Relaxed surfaces of TiSn2O6 (P42/mnm)

Miller indices refer to the conventional cell with roughly a = 4.7 Å, c = 9.4 Å. A slab's termination, or an adsorbate's site, needn't be the most stable one. Unless it was free, the lattice is the bulk crystal's, which may come from another functional.

A (110) slab with H added as an adsorbate (1 H, 36 O, 12 Sn and 6 Ti atoms, net moment 0.6 μB), relaxed in r2SCAN with the first 33 atoms held:
55
Lattice="6.6526 0 0 0 9.3826 0 0 0 24.0521" pbc="T T F"
O 0 0 6.147
O 0 3.208 6.18
O 0 6.174 6.18
Ti 0 4.691 7.172
O 2.058 4.691 7.226
O 4.595 4.691 7.226
O 2.115 1.502 7.308
O 4.538 1.502 7.308
O 2.115 7.88 7.308
O 4.538 7.88 7.308
Sn 0 1.56 7.359
Sn 0 7.823 7.359
Sn 3.326 3.128 7.504
Sn 3.326 6.254 7.504
Ti 3.326 0 7.613
O 0 3.128 8.737
O 0 6.254 8.737
O 0 0 8.828
O 3.326 0 9.429
O 3.326 3.193 9.497
O 3.326 6.189 9.497
Ti 0 0 10.776
O 1.316 1.489 10.776
O 5.336 1.489 10.776
Sn 3.326 1.6 10.776
Sn 0 3.124 10.776
O 1.385 4.691 10.776
Ti 3.326 4.691 10.776
O 5.268 4.691 10.776
Sn 0 6.258 10.776
Sn 3.326 7.783 10.776
O 1.316 7.893 10.776
O 5.336 7.893 10.776
O 3.319 0 12.112
O 3.323 3.178 12.074
O 3.323 6.205 12.074
O 0.004 0 12.842
O 0.008 3.168 12.814
O 0.008 6.214 12.814
Ti 3.346 0 13.939
Sn 0.006 1.621 14.134
Sn 3.33 3.122 14.074
Sn 3.33 6.26 14.074
Sn 0.006 7.762 14.134
O 2.092 1.489 14.327
O 4.578 1.495 14.274
O 2.048 4.691 14.339
O 4.613 4.691 14.338
O 2.092 7.894 14.327
O 4.578 7.888 14.273
Ti 0.004 4.691 14.404
O 0.005 3.194 15.399
O 0.006 6.188 15.398
O 6.595 0 15.514
H 0.64 -0.001 16.178

A (110) slab (36 O, 12 Sn and 6 Ti atoms), relaxed in HSE06+D4 with the first 33 atoms held:
54
Lattice="6.6526 0 0 0 9.3826 0 0 0 24.0521" pbc="T T F"
O 0 0 6.147
O 0 3.208 6.18
O 0 6.174 6.18
Ti 0 4.691 7.172
O 2.058 4.691 7.226
O 4.595 4.691 7.226
O 2.115 1.502 7.308
O 4.538 1.502 7.308
O 2.115 7.88 7.308
O 4.538 7.88 7.308
Sn 0 1.56 7.359
Sn 0 7.823 7.359
Sn 3.326 3.128 7.504
Sn 3.326 6.254 7.504
Ti 3.326 0 7.613
O 0 3.128 8.737
O 0 6.254 8.737
O 0 0 8.828
O 3.326 0 9.429
O 3.326 3.193 9.497
O 3.326 6.189 9.497
Ti 0 0 10.776
O 1.316 1.489 10.776
O 5.336 1.489 10.776
Sn 3.326 1.6 10.776
Sn 0 3.124 10.776
O 1.385 4.691 10.776
Ti 3.326 4.691 10.776
O 5.268 4.691 10.776
Sn 0 6.258 10.776
Sn 3.326 7.783 10.776
O 1.316 7.893 10.776
O 5.336 7.893 10.776
O 3.326 3.197 12.034
O 3.326 6.185 12.034
O 3.326 0 12.114
O 0 0 12.698
O 0 3.128 12.799
O 0 6.255 12.799
Ti 3.326 0 13.911
Sn 3.326 3.129 14.016
Sn 3.326 6.254 14.016
O 2.121 1.503 14.203
O 4.532 1.503 14.203
Sn 0 1.561 14.157
Sn 0 7.821 14.157
O 2.121 7.88 14.203
O 4.532 7.88 14.203
Ti 0 4.691 14.348
O 2.064 4.691 14.288
O 4.589 4.691 14.288
O 0 3.214 15.326
O 0 6.169 15.326
O 0 0 15.352

A (110) slab with H added as an adsorbate (1 H, 36 O, 12 Sn and 6 Ti atoms, net moment 1 μB), relaxed in HSE06+D4 with the first 33 atoms held:
55
Lattice="6.6526 0 0 0 9.3826 0 0 0 24.0521" pbc="T T F"
O 0 0 6.147
O 0 3.208 6.18
O 0 6.174 6.18
Ti 0 4.691 7.172
O 2.058 4.691 7.226
O 4.595 4.691 7.226
O 2.115 1.502 7.308
O 4.538 1.502 7.308
O 2.115 7.88 7.308
O 4.538 7.88 7.308
Sn 0 1.56 7.359
Sn 0 7.823 7.359
Sn 3.326 3.128 7.504
Sn 3.326 6.254 7.504
Ti 3.326 0 7.613
O 0 3.128 8.737
O 0 6.254 8.737
O 0 0 8.828
O 3.326 0 9.429
O 3.326 3.193 9.497
O 3.326 6.189 9.497
Ti 0 0 10.776
O 1.316 1.489 10.776
O 5.336 1.489 10.776
Sn 3.326 1.6 10.776
Sn 0 3.124 10.776
O 1.385 4.691 10.776
Ti 3.326 4.691 10.776
O 5.268 4.691 10.776
Sn 0 6.258 10.776
Sn 3.326 7.783 10.776
O 1.316 7.893 10.776
O 5.336 7.893 10.776
O 3.321 3.199 12.035
O 3.323 6.183 12.034
O 3.32 0 12.064
O 0 0 12.798
O 0.012 3.179 12.786
O 0.008 6.205 12.786
Ti 3.338 0 13.92
Sn 3.325 3.129 14.033
Sn 3.328 6.254 14.032
Sn 0 1.635 14.093
Sn 0.001 7.748 14.094
O 4.582 1.554 14.23
O 4.584 7.831 14.231
O 2.077 1.544 14.28
O 2.054 4.693 14.29
O 4.602 4.69 14.286
O 2.078 7.838 14.279
Ti 0.002 4.691 14.371
O 6.597 0.001 15.443
O 0.004 3.211 15.355
O 0.004 6.172 15.354
H 0.63 0.003 16.113
